Relaxed structures from a DFT study of Cl substituting for Cu at the coincidence interface of Al-terminated θ-CuAl2(001) with O-terminated α-quartz SiO2(0001)

They can include metastable forms and reference structures, such as a clean host or a free molecule. Learned potentials proposed many of the starting structures, and made any amorphous part.

A periodic cell (64 Al, 1 Cl and 31 Cu atoms), relaxed in r2SCAN:
96
Lattice="12.0028 0 0 0 12.0028 0 0 0 9.5995" pbc="T T T"
Cu 5.918 0.077 1.169
Cl 11.919 2.923 1.164
Cu 3.029 3.101 1.177
Cu 8.806 3.099 1.163
Cu 5.917 6.122 1.17
Cu 11.922 6.184 1.172
Cu 2.913 9.117 1.168
Cu 8.918 9.112 1.173
Al 3.958 1.027 2.378
Al 1.348 1.651 2.442
Al 6.848 2.115 2.395
Al 5 4.068 2.397
Al 10.553 4.466 2.424
Al 2.036 5.206 2.449
Al 7.907 5.181 2.365
Al 3.901 7.093 2.38
Al 9.861 7.123 2.374
Al 0.875 8.179 2.391
Al 6.868 8.156 2.375
Al 4.965 10.048 2.375
Al 10.959 10.091 2.369
Al 1.933 11.08 2.361
Al 7.894 11.072 2.394
Al 9.754 0.935 2.475
Cu 11.901 0.079 3.514
Cu 5.912 0.081 3.592
Cu 2.926 3.098 3.58
Cu 8.908 3.091 3.567
Cu 5.921 6.111 3.582
Cu 11.931 6.098 3.576
Cu 2.924 9.101 3.58
Cu 8.913 9.087 3.588
Al 10.985 2.131 4.741
Al 7.958 1.04 4.765
Al 4.977 2.148 4.784
Al 0.86 4.029 4.787
Al 6.871 4.062 4.77
Al 3.886 5.138 4.771
Al 1.962 7.067 4.771
Al 7.938 7.08 4.784
Al 4.963 8.148 4.771
Al 10.971 8.153 4.774
Al 6.863 10.036 4.786
Al 0.862 10.059 4.761
Al 3.883 11.127 4.764
Al 9.892 11.121 4.76
Al 1.988 1.011 4.921
Al 9.834 5.185 4.893
Cu 5.92 0.088 5.97
Cu 11.918 0.075 5.968
Cu 2.93 3.094 5.979
Cu 8.906 3.097 5.959
Cu 5.917 6.106 5.969
Cu 11.922 6.109 5.971
Cu 2.918 9.106 5.966
Cu 8.917 9.101 5.974
Al 9.845 1.011 7.015
Al 2.009 5.186 7.047
Al 3.877 1.039 7.173
Al 0.849 2.131 7.197
Al 6.862 2.147 7.155
Al 10.978 4.03 7.158
Al 4.965 4.061 7.168
Al 7.95 5.137 7.171
Al 3.896 7.081 7.157
Al 9.874 7.064 7.17
Al 6.874 8.146 7.169
Al 0.866 8.153 7.167
Al 4.973 10.037 7.152
Al 10.969 10.061 7.179
Al 1.939 11.123 7.182
Al 7.959 11.131 7.172
Cu 5.923 0.081 8.347
Cu 11.935 0.078 8.424
Cu 2.93 3.09 8.371
Cu 8.91 3.098 8.359
Cu 5.916 6.11 8.357
Cu 11.91 6.1 8.365
Cu 2.921 9.088 8.353
Cu 8.912 9.101 8.36
Al 2.074 0.937 9.459
Al 10.486 1.647 9.495
Al 4.991 2.12 9.546
Al 6.839 4.073 9.542
Al 1.284 4.466 9.515
Al 9.802 5.207 9.491
Al 3.942 11.074 9.545
Al 7.879 1.026 9.563
Al 3.932 5.176 9.568
Al 1.98 7.123 9.57
Al 7.934 7.088 9.559
Al 4.964 8.153 9.566
Al 10.959 8.178 9.551
Al 6.867 10.043 9.565
Al 0.872 10.09 9.568
Al 9.905 11.077 9.583

A periodic cell (64 Al, 1 Cl and 31 Cu atoms), relaxed in r2SCAN:
96
Lattice="12.0028 0 0 0 12.0028 0 0 0 9.5995" pbc="T T T"
Al 8.095 0.877 0.009
Al 5.045 1.996 0.018
Al 1.022 4.026 0.035
Al 3.946 4.987 0.013
Al 2.042 6.915 0.002
Al 5.053 7.978 0.002
Al 0.977 9.918 0.006
Al 4.036 10.891 0.009
Cu 2.961 2.919 1.225
Cu 8.991 2.957 1.171
Cu 5.984 5.94 1.2
Cu 11.997 6.037 1.196
Cu 3.02 8.915 1.215
Cu 8.968 8.911 1.183
Cu 5.995 11.953 1.204
Cl 11.832 0.878 1.255
Al 3.893 0.871 2.401
Al 6.933 2.004 2.39
Al 5.041 3.907 2.4
Al 10.966 4.036 2.373
Al 2.053 5.033 2.442
Al 8.031 5.002 2.382
Al 3.974 6.899 2.418
Al 9.947 6.914 2.391
Al 0.976 8.018 2.421
Al 6.929 7.977 2.402
Al 5.035 9.901 2.428
Al 11.019 9.872 2.41
Al 7.971 10.897 2.388
Al 2.041 10.888 2.454
Al 9.699 0.847 2.581
Al 0.967 2.335 2.689
Cu 3.068 2.974 3.646
Cu 8.993 2.972 3.583
Cu 5.998 5.943 3.602
Cu 11.999 5.981 3.604
Cu 3.021 8.914 3.631
Cu 8.966 8.925 3.593
Cu 11.996 11.891 3.613
Cu 5.972 11.952 3.602
Al 2.029 0.876 4.798
Al 8.004 0.908 4.831
Al 5.049 1.984 4.816
Al 11.054 1.993 4.799
Al 6.94 3.901 4.791
Al 3.965 4.996 4.823
Al 9.936 5.026 4.772
Al 2.053 6.9 4.818
Al 8.024 6.896 4.787
Al 5.046 7.976 4.818
Al 11.031 8.027 4.784
Al 0.959 9.886 4.827
Al 6.931 9.887 4.809
Al 3.931 10.99 4.811
Al 9.931 10.992 4.78
Al 0.971 3.982 4.876
Cu 2.979 2.94 6.026
Cu 8.997 2.947 5.973
Cu 5.991 5.931 6.001
Cu 12 6.005 5.996
Cu 3.011 8.932 6.019
Cu 8.979 8.932 5.979
Cu 5.989 11.931 6.005
Cu 11.993 11.94 6.002
Al 11.012 3.987 7.098
Al 3.973 0.9 7.188
Al 9.95 0.871 7.194
Al 0.924 1.993 7.209
Al 6.933 1.984 7.195
Al 5.04 3.9 7.211
Al 2.052 5.019 7.221
Al 8.021 5.002 7.181
Al 3.956 6.894 7.215
Al 9.936 6.896 7.178
Al 0.955 8.033 7.22
Al 6.945 7.97 7.183
Al 5.063 9.882 7.193
Al 11.034 9.895 7.172
Al 2.054 10.986 7.202
Al 8.052 10.983 7.185
Cu 3 2.965 8.411
Cu 8.915 2.97 8.356
Cu 5.981 5.945 8.4
Cu 11.993 5.979 8.39
Cu 3.016 8.935 8.407
Cu 8.97 8.904 8.365
Cu 0.012 11.919 8.404
Cu 6.026 11.951 8.405
Al 11.034 2.362 9.261
Al 2.25 0.82 9.431
Al 9.934 10.872 9.525
Al 6.926 3.91 9.598
Al 9.939 5.032 9.553
Al 8.009 6.89 9.581
Al 11.033 8.033 9.571
Al 6.95 9.894 9.576

A periodic cell (64 Al and 32 Cu atoms), relaxed in r2SCAN:
96
Lattice="12.0028 0 0 0 12.0028 0 0 0 9.5995" pbc="T T T"
Al 2.036 0.907 0
Al 8.038 0.907 0
Al 5.038 1.998 0.001
Al 11.039 1.998 0
Al 0.946 3.907 -0.001
Al 6.947 3.907 -0.001
Al 3.948 4.998 0
Al 9.949 4.998 0
Al 2.036 6.909 0
Al 8.038 6.909 0
Al 5.038 8 0.001
Al 11.039 8 0
Al 0.946 9.908 -0.001
Al 3.948 10.999 0
Al 9.949 10.999 0
Cu 2.991 2.953 1.2
Cu 8.993 2.953 1.2
Cu 5.993 5.953 1.2
Cu 11.995 5.953 1.2
Cu 2.991 8.954 1.2
Cu 8.993 8.954 1.2
Cu 5.993 11.954 1.2
Cu 11.995 11.954 1.2
Al 3.947 0.906 2.399
Al 9.948 0.906 2.399
Al 0.947 1.997 2.4
Al 6.949 1.997 2.399
Al 5.037 3.908 2.4
Al 11.038 3.908 2.4
Al 2.037 4.999 2.4
Al 8.039 4.999 2.4
Al 3.947 6.908 2.399
Al 9.948 6.908 2.399
Al 0.947 7.999 2.4
Al 6.948 7.999 2.4
Al 5.037 9.909 2.4
Al 11.038 9.909 2.4
Al 2.037 11 2.401
Al 8.039 11 2.4
Cu 2.993 2.952 3.599
Cu 8.994 2.952 3.599
Cu 5.992 5.954 3.6
Cu 11.993 5.954 3.6
Cu 2.993 8.954 3.6
Cu 8.994 8.954 3.599
Cu 5.992 11.955 3.6
Cu 11.993 11.955 3.6
Al 2.036 0.907 4.8
Al 8.038 0.907 4.799
Al 5.038 1.998 4.8
Al 11.04 1.998 4.8
Al 0.946 3.907 4.799
Al 6.947 3.907 4.799
Al 3.948 4.998 4.8
Al 9.949 4.998 4.799
Al 2.036 6.909 4.8
Al 8.038 6.909 4.8
Al 5.038 8 4.801
Al 11.039 8 4.8
Al 0.946 9.909 4.799
Al 6.947 9.909 4.799
Al 3.948 10.999 4.8
Al 9.949 10.999 4.799
Cu 2.991 2.953 6
Cu 8.993 2.953 5.999
Cu 5.993 5.953 5.999
Cu 11.995 5.953 5.999
Cu 2.991 8.954 6
Cu 8.993 8.954 5.999
Cu 5.994 11.954 5.999
Cu 11.995 11.954 5.999
Al 3.947 0.906 7.199
Al 9.948 0.907 7.198
Al 0.947 1.997 7.199
Al 6.949 1.997 7.199
Al 5.037 3.908 7.199
Al 11.038 3.908 7.199
Al 2.037 4.999 7.2
Al 8.039 4.999 7.2
Al 3.947 6.908 7.199
Al 9.948 6.908 7.199
Al 0.947 7.999 7.199
Al 6.948 7.999 7.199
Al 5.037 9.909 7.2
Al 11.038 9.909 7.199
Al 2.037 11 7.2
Al 8.039 11 7.2
Cu 2.993 2.952 8.399
Cu 8.994 2.952 8.399
Cu 5.992 5.954 8.399
Cu 11.993 5.954 8.399
Cu 2.993 8.954 8.4
Cu 8.994 8.954 8.399
Cu 5.992 11.955 8.399
Cu 11.993 11.955 8.399
Al 6.947 9.909 9.598

A periodic cell (60 Al, 1 Cl, 29 Cu, 60 O and 25 Si atoms), relaxed in r2SCAN with the first 33 atoms held:
175
Lattice="6.0007 6.0007 0 -12.0015 6.0007 0 0.1169 0.6609 22.6178" pbc="T T T"
Al 0.619 3.66 0.053
Al -5.55 5.508 0.087
Al 3.239 3.536 0.199
Al -7.924 4.222 0.271
Cu -5.971 8.107 0.367
Cu 0.267 1.267 0.821
Al 4.254 6.035 0.824
Al -0.19 6.169 0.822
Cu -5.81 2.96 0.87
Al -7.875 6.956 1.012
Cu -3.74 4.125 1.244
Al -4.161 9.247 1.242
Si 0.973 8.276 19.82
Si -8.948 5.575 20.029
Si -3.844 6.82 20.084
Si -0.735 3.488 20.204
Si -7.188 10.127 20.227
O -0.461 8.734 20.315
O -10.153 6.341 20.795
O -2.442 6.659 20.939
O -5.091 6.608 21.023
O 2.003 7.923 21.016
O -8.457 9.69 21.11
O -2.273 10.514 21.092
O 0.512 3.317 21.195
O -2.027 3.926 21.155
Al -1.923 8.589 21.187
O -5.868 10.186 21.176
Cu -9.641 8.009 22.038
Al -5.25 11.638 22.083
Al -3.192 2.905 22.272
Al -2.028 5.475 22.258
Cu 2.129 6.307 22.436
Cu -2.003 7.811 1.084
Cu -9.871 5.686 1.416
Cu -4.176 6.728 1.749
Cu -1.146 3.567 1.75
Cu 1.94 7.029 1.798
Cu -7.146 9.669 1.945
Al -2.214 5.633 2.882
Al 0.844 4.738 2.978
Al -5.205 4.745 3.079
Al -6.109 7.656 3.086
Al -0.208 7.668 3.103
Al -0.277 1.584 3.155
Al -9.239 8.79 3.168
Al -3.202 2.811 3.266
Al 3.812 5.594 3.319
Al -8.062 5.7 3.275
Al -3.026 8.526 3.338
Al -5.035 10.472 3.373
Cu -10.173 6.66 4.125
Cu -1.088 9.668 4.212
Cu -1.109 3.667 4.254
Cu -4.145 6.634 4.35
Cu 1.837 6.688 4.256
Cu -7.126 9.616 4.395
Al -5.054 2.72 5.449
Al -0.164 5.689 5.414
Al -2.073 1.61 5.489
Al 0.942 2.653 5.466
Al -3.147 4.647 5.476
Al -6.135 5.69 5.479
Al -8.108 7.587 5.464
Al -3.192 10.546 5.491
Al -6.189 11.716 5.521
Al 2.808 4.572 5.572
Al -2.086 7.527 5.571
Al -5.123 8.651 5.604
Cu -1.11 3.644 6.64
Cu -10.111 6.598 6.639
Cu -1.098 9.619 6.565
Cu 1.898 6.671 6.699
Cu -4.171 6.657 6.824
Cu -7.165 9.643 6.835
Al -7.881 5.753 7.617
Al 0.992 4.539 7.713
Al -0.183 7.451 7.711
Al -4.924 4.499 7.784
Al 3.983 5.78 7.805
Al -5.115 10.578 7.803
Al -2.149 5.63 7.908
Al -9.125 8.537 7.947
Al -3.1 8.664 7.942
Al -0.005 1.61 8.012
Al -2.995 2.61 7.966
Al -6.064 7.873 8.188
Cu -0.905 9.489 8.848
Cu -0.987 3.762 9.024
Cu -9.951 6.325 9.077
Cu 1.899 6.486 9.154
Cu -4.019 6.728 9.345
Al 0.929 8.575 10.032
Al -8.418 4.638 10.125
Al -7.847 7.146 10.069
Al -5.829 5.279 10.232
Al 0.914 4.3 10.398
Al -1.991 7.907 10.393
Al -2.197 2.699 10.654
Al -5.244 11.202 10.655
Cl -7.397 10.464 10.821
Al 1.667 1.933 10.889
Al -1.588 5.398 10.884
Al -5.383 7.97 10.903
Al 3.007 6.053 11.13
O -5.155 3.902 11.407
O -2.307 9.487 11.599
O -4.8 9.686 11.606
O -8.692 7.707 11.671
O -1.774 1.306 11.768
O -2.618 4.096 11.864
O -0.057 5.099 11.864
O -11.299 6.595 11.879
O -6.23 7.744 12.45
Si -4.085 4.158 12.62
O 2.337 5.808 12.695
Si -3.541 9.514 12.661
Si -0.58 0.913 12.853
Si -7.722 7.904 12.979
Si 0.835 5.58 13.152
O -4.364 5.607 13.254
O -3.513 8.097 13.392
O -8.089 9.334 13.638
O -0.29 2.217 13.706
O -3.586 10.74 13.686
O -4.202 3.027 13.754
O 5.181 5.634 13.783
O 0.183 6.944 13.754
O -8.054 6.804 14.105
O 0.896 4.451 14.3
Si -3.897 6.79 14.254
Si -7.399 10.38 14.645
Si 0.99 7.984 14.704
Si -8.859 5.634 14.833
Si 0.001 3.267 14.894
O -2.569 6.288 15.015
O -5.054 7.174 15.298
O -1.398 3.901 15.357
O -6.211 9.582 15.423
O -7.825 4.688 15.598
O 2.058 7.161 15.575
O -0.069 8.742 15.645
O 3.547 4.93 15.71
O -9.968 6.228 15.838
O 0.763 2.53 16.088
Si -2.066 5.179 16.08
Si -5.708 8.29 16.268
Si 2.688 6.017 16.53
Si -0.931 9.757 16.548
O -3.361 4.528 16.782
Si -10.547 7.319 16.893
O -1.005 5.935 17.034
O -6.902 7.514 17.034
O 1.517 5.186 17.289
O -4.581 8.815 17.301
O -5.928 4.684 17.404
O 3.682 6.809 17.517
O -1.955 8.951 17.519
O -11.688 6.614 17.79
O -9.361 7.943 17.802
Si -4.42 4.665 17.981
Si 0.206 5.708 18.098
Si -7.832 7.796 18.336
Si -3.371 9.233 18.25
Si 4.902 6.796 18.567
O -4.024 6.07 18.682
O -3.482 10.765 18.721
O 0.716 7.055 18.789
O -4.261 3.456 19.006
O -7.146 9.111 18.963
O -0.389 4.673 19.166
O -1.114 2.183 19.368
O -7.844 6.621 19.454
O 4.659 5.616 19.617
O -3.425 8.397 19.681

A periodic cell (60 Al, 1 Cl, 29 Cu, 60 O and 25 Si atoms), relaxed in r2SCAN with the first 33 atoms held:
175
Lattice="6.0007 6.0007 0 -12.0015 6.0007 0 0.1169 0.6609 22.6178" pbc="T T T"
Al 0.619 3.66 0.053
Al -5.55 5.508 0.087
Al 3.239 3.536 0.199
Al -7.924 4.222 0.271
Cu -5.971 8.107 0.367
Cu 0.267 1.267 0.821
Al 4.254 6.035 0.824
Al -0.19 6.169 0.822
Cu -5.81 2.96 0.87
Al -7.875 6.956 1.012
Cu -3.74 4.125 1.244
Al -4.161 9.247 1.242
Si 0.973 8.276 19.82
Si -8.948 5.575 20.029
Si -3.844 6.82 20.084
Si -0.735 3.488 20.204
Si -7.188 10.127 20.227
O -0.461 8.734 20.315
O -10.153 6.341 20.795
O -2.442 6.659 20.939
O -5.091 6.608 21.023
O 2.003 7.923 21.016
O -8.457 9.69 21.11
O -2.273 10.514 21.092
O 0.512 3.317 21.195
O -2.027 3.926 21.155
Al -1.923 8.589 21.187
O -5.868 10.186 21.176
Cu -9.641 8.009 22.038
Al -5.25 11.638 22.083
Al -3.192 2.905 22.272
Al -2.028 5.475 22.258
Cu 2.129 6.307 22.436
Cu -2.002 7.808 1.08
Cu -9.871 5.681 1.41
Cu -1.144 3.514 1.73
Cu -4.174 6.727 1.738
Cu 1.938 6.991 1.815
Cu -7.163 9.666 1.962
Al -2.209 5.599 2.837
Al 0.853 4.711 2.967
Al -5.207 4.722 3.058
Al -6.117 7.656 3.076
Al -0.208 7.651 3.1
Al -0.262 1.563 3.163
Al -3.185 2.786 3.239
Al -9.231 8.793 3.225
Al 3.814 5.584 3.341
Al -8.075 5.708 3.272
Al -3.036 8.534 3.328
Al -5.054 10.483 3.372
Cu -1.101 3.661 4.218
Cu -10.172 6.645 4.185
Cu -1.091 9.67 4.17
Cu -4.137 6.608 4.295
Cu 1.839 6.672 4.281
Cu -7.119 9.616 4.427
Al -5.026 2.749 5.401
Al -3.118 4.629 5.422
Al -6.164 5.718 5.446
Al -0.147 5.656 5.407
Al -2.06 1.599 5.476
Al 0.939 2.645 5.471
Al -2.049 7.508 5.5
Al -8.121 7.602 5.536
Al -3.195 10.539 5.479
Al 2.812 4.551 5.631
Al -5.091 8.633 5.561
Al -6.188 11.69 5.593
Cu -1.098 9.621 6.534
Cu -1.091 3.616 6.616
Cu -10.116 6.58 6.678
Cu 1.959 6.643 6.727
Cu -4.096 6.6 6.758
Cu -7.155 9.63 6.878
Al -0.101 7.558 7.602
Al -5.051 4.54 7.697
Al -7.952 5.677 7.676
Al 0.917 4.603 7.761
Al -2.047 5.642 7.798
Al -3.097 8.597 7.795
Al -3.09 2.69 7.856
Al -6.065 7.619 7.918
Al -5.044 10.466 7.894
Al -0.003 1.591 7.994
Al 3.978 5.736 8.011
Al -9.204 8.627 8.021
Cu -1.083 9.536 8.874
Cu -1.077 3.628 8.999
Cu -9.935 6.345 9.081
Cu 1.909 6.651 9.246
Cu -7.115 9.731 9.432
Al -1.426 7.391 9.878
Al 0.953 8.838 9.916
Al -7.897 7.31 10.035
Al -6.001 5.441 10.127
Al 0.929 4.134 10.329
Al -8.535 4.671 10.269
Al -2.37 2.408 10.565
Cl -4.207 6.948 10.626
Al -5.456 11.185 10.567
Al -1.535 5.06 10.902
Al 3.356 5.506 10.872
Al -10.388 7.809 10.943
Al -5.825 8.46 11.101
O -5.176 4.136 11.3
O 4.186 7.1 11.698
O -8.782 7.629 11.744
O -4.838 9.827 11.714
O -2.676 3.94 11.834
O -0.005 4.882 11.826
O -11.361 6.54 11.883
O -2.35 10.164 11.942
O 2.46 5.388 12.392
Si -4.136 4.191 12.574
O -6.36 7.845 12.639
Si -0.664 0.803 12.84
Si -3.592 9.682 12.809
Si 1.008 5.346 13.029
Si -7.885 7.828 13.096
O -4.261 5.615 13.295
O -3.461 8.162 13.341
O -4.371 3.017 13.639
O 5.116 5.448 13.658
O 0.41 6.727 13.654
O -0.452 2.064 13.787
O -8.289 9.218 13.81
O -3.917 10.657 14.044
O -8.18 6.654 14.133
O 1.009 4.219 14.185
Si -3.844 6.87 14.232
Si 0.971 7.904 14.618
Si -7.472 10.311 14.659
Si -0.017 3.195 14.865
Si -8.963 5.558 14.982
O -2.531 6.396 15.044
O -1.342 4.01 15.259
O -5.029 7.215 15.268
O -0.176 8.583 15.531
O -6.29 9.558 15.472
O -7.856 4.604 15.629
O 2.097 7.247 15.565
O 3.55 5.015 15.697
O 0.69 2.508 16.127
Si -2.026 5.239 16.052
O -9.927 6.244 16.057
Si -5.706 8.28 16.274
Si 2.699 6.088 16.523
Si -0.925 9.642 16.501
O -3.283 4.54 16.781
O -0.98 5.963 17.04
Si -10.553 7.384 17.001
O -6.883 7.482 17.058
O -5.856 4.56 17.29
O 1.532 5.232 17.257
O -4.569 8.819 17.293
O 3.699 6.856 17.52
O -1.929 8.892 17.544
Si -4.383 4.637 17.949
O -11.664 6.675 17.927
O -9.352 8.065 17.855
Si 0.223 5.706 18.094
Si -3.352 9.219 18.244
Si -7.819 7.813 18.347
Si 4.88 6.811 18.609
O -4.052 6.048 18.688
O -3.455 10.749 18.722
O 0.723 7.034 18.821
O -4.245 3.438 18.993
O -7.096 9.107 18.975
O -0.362 4.632 19.131
O -1.183 2.175 19.433
O -7.855 6.631 19.457
O 4.612 5.608 19.623
O -3.427 8.391 19.683

A periodic cell (60 Al, 1 Cl, 29 Cu, 60 O and 25 Si atoms), relaxed in r2SCAN with the first 33 atoms held:
175
Lattice="6.0007 6.0007 0 -12.0015 6.0007 0 0.1169 0.6609 22.6178" pbc="T T T"
Al 0.619 3.66 0.053
Al -5.55 5.508 0.087
Al 3.239 3.536 0.199
Al -7.924 4.222 0.271
Cu -5.971 8.107 0.367
Cu 0.267 1.267 0.821
Al 4.254 6.035 0.824
Al -0.19 6.169 0.822
Cu -5.81 2.96 0.87
Al -7.875 6.956 1.012
Cu -3.74 4.125 1.244
Al -4.161 9.247 1.242
Si 0.973 8.276 19.82
Si -8.948 5.575 20.029
Si -3.844 6.82 20.084
Si -0.735 3.488 20.204
Si -7.188 10.127 20.227
O -0.461 8.734 20.315
O -10.153 6.341 20.795
O -2.442 6.659 20.939
O -5.091 6.608 21.023
O 2.003 7.923 21.016
O -8.457 9.69 21.11
O -2.273 10.514 21.092
O 0.512 3.317 21.195
O -2.027 3.926 21.155
Al -1.923 8.589 21.187
O -5.868 10.186 21.176
Cu -9.641 8.009 22.038
Al -5.25 11.638 22.083
Al -3.192 2.905 22.272
Al -2.028 5.475 22.258
Cu 2.129 6.307 22.436
Cu -2.005 7.806 1.084
Cu -9.881 5.682 1.415
Cu -1.162 3.565 1.735
Cu -4.197 6.736 1.763
Cu 1.931 6.999 1.818
Cu -7.168 9.66 1.956
Al -2.234 5.625 2.881
Al 0.815 4.752 2.978
Al -5.204 4.738 3.094
Al -6.14 7.652 3.111
Al -0.222 7.683 3.102
Al -0.315 1.592 3.157
Al 2.713 2.818 3.214
Al -3.223 2.805 3.258
Al 3.767 5.582 3.333
Al -8.103 5.715 3.279
Al -3.027 8.525 3.34
Al -5.067 10.47 3.383
Cu -7.109 3.693 4.199
Cu -1.135 3.696 4.237
Cu -10.225 6.666 4.154
Cu 1.8 6.685 4.292
Cu -4.157 6.634 4.354
Cu -7.168 9.622 4.409
Al -2.125 1.626 5.487
Al -5.088 2.729 5.453
Al 0.879 2.665 5.489
Al -3.173 4.64 5.484
Al -6.18 5.721 5.492
Al -0.171 5.685 5.455
Al -8.178 7.608 5.486
Al -3.227 10.576 5.476
Al -6.265 11.718 5.547
Al 2.736 4.576 5.632
Al -2.089 7.532 5.573
Al -5.142 8.659 5.592
Cu -1.13 3.675 6.64
Cu -1.167 9.663 6.559
Cu -10.2 6.605 6.657
Cu -4.167 6.643 6.803
Cu 1.857 6.641 6.776
Cu -7.208 9.622 6.832
Al -8.016 5.764 7.64
Al -0.221 7.583 7.672
Al -3.16 2.673 7.759
Al -5.049 4.556 7.845
Al 0.841 4.658 7.924
Al 3.888 5.72 7.943
Al -9.283 8.625 7.94
Al -3.204 8.707 7.875
Al -5.176 10.555 7.877
Al -0.146 1.646 7.985
Al -2.172 5.696 7.959
Al -6.151 7.671 8.005
Cu -1.067 9.567 8.871
Cu -1.344 3.66 9.027
Cu -10.124 6.42 9.08
Cu -4.199 6.772 9.34
Cu -7.207 9.638 9.341
Al -8.678 4.751 10.077
Al -8.059 7.33 10.068
Al -6.087 5.465 10.203
Al 0.451 3.856 10.445
Al -2.403 7.961 10.413
Al 2.935 4.569 10.514
Cl 1.777 7.513 10.546
Al -5.674 11.085 10.568
Al -0.019 8.712 10.698
Al -1.78 5.437 10.826
Al -5.64 8.206 10.833
Al -2.245 2.658 10.934
Al -10.526 7.674 11.063
O -2.629 9.624 11.547
O -5.508 4.131 11.671
O -2.856 4.198 11.797
O -0.192 5.053 11.777
O -11.629 6.425 11.837
O -8.893 7.585 11.836
O -5.087 9.767 11.77
O 2.401 5.228 12.08
O -1.929 1.558 12.234
O -6.355 7.64 12.362
Si -4.235 4.318 12.686
Si -3.758 9.651 12.727
Si 1.013 5.445 12.858
Si -0.693 0.924 12.998
Si -7.785 7.846 13.023
O -4.354 5.798 13.254
O 0.614 6.931 13.422
O -3.556 8.277 13.531
O -8.051 9.328 13.611
O -3.691 10.908 13.711
O 0.066 2.086 13.81
O -4.23 3.209 13.85
O 5.094 5.66 13.957
O 1.024 4.472 14.156
O -7.987 6.817 14.239
Si -3.847 6.894 14.31
Si 1.078 7.946 14.608
Si -7.419 10.329 14.701
Si 0.18 3.298 14.864
Si -8.851 5.643 14.894
O -2.499 6.308 14.981
O -1.25 3.94 15.268
O -4.99 7.149 15.402
O -7.843 4.564 15.522
O 2.121 7.133 15.525
O -0.144 8.533 15.507
O -6.223 9.523 15.453
O 3.502 4.805 15.782
Si -1.981 5.174 16.026
O -9.891 6.257 15.955
O 0.914 2.664 16.144
Si -5.695 8.264 16.328
Si -0.904 9.629 16.439
Si 2.705 5.992 16.526
O -3.242 4.51 16.779
Si -10.494 7.393 16.944
O -0.964 5.945 17.011
O -6.875 7.466 17.092
O -5.828 4.552 17.217
O 1.526 5.206 17.304
O -4.574 8.84 17.333
O 3.71 6.806 17.484
O -1.924 8.913 17.494
O -11.674 6.696 17.794
Si -4.37 4.633 17.927
O -9.328 7.978 17.9
Si 0.211 5.709 18.103
Si -3.327 9.229 18.243
Si -7.798 7.785 18.389
Si 4.907 6.809 18.562
O -4.056 6.046 18.68
O -3.431 10.763 18.708
O 0.71 7.048 18.806
O -4.259 3.442 18.983
O -7.09 9.097 18.987
O -0.395 4.663 19.153
O -1.146 2.179 19.39
O -7.816 6.615 19.506
O 4.67 5.606 19.589
O -3.402 8.39 19.673
